Relaxed crystal structures

Li8TaNb7O24 (R3), relaxed in PBE0:
{"group": "R3", "cell": {"a": 10.264, "c": 13.835}, "sites": [["Li", "3a", 0, 0, 0], ["Li", "3a", 0, 0, 0.4977], ["Li", "9b", -0.0001, 0.4998, 0.4985], ["Li", "9b", 0.1665, 0.8327, 0.3324], ["Ta", "3a", 0, 0, 0.7834], ["Nb", "3a", 0, 0, 0.2797], ["Nb", "9b", 0.0024, 0.502, 0.2805], ["Nb", "9b", 0.1666, 0.8335, 0.1129], ["O", "9b", 0.0236, 0.1714, 0.2169], ["O", "9b", 0.0233, 0.3523, 0.7168], ["O", "9b", 0.0239, 0.6718, 0.2172], ["O", "9b", 0.0251, 0.8525, 0.717], ["O", "9b", 0.1478, 0.4764, 0.2168], ["O", "9b", 0.148, 0.6713, 0.7171], ["O", "9b", 0.1621, 0.02, 0.8835], ["O", "9b", 0.1619, 0.1431, 0.3837]]}
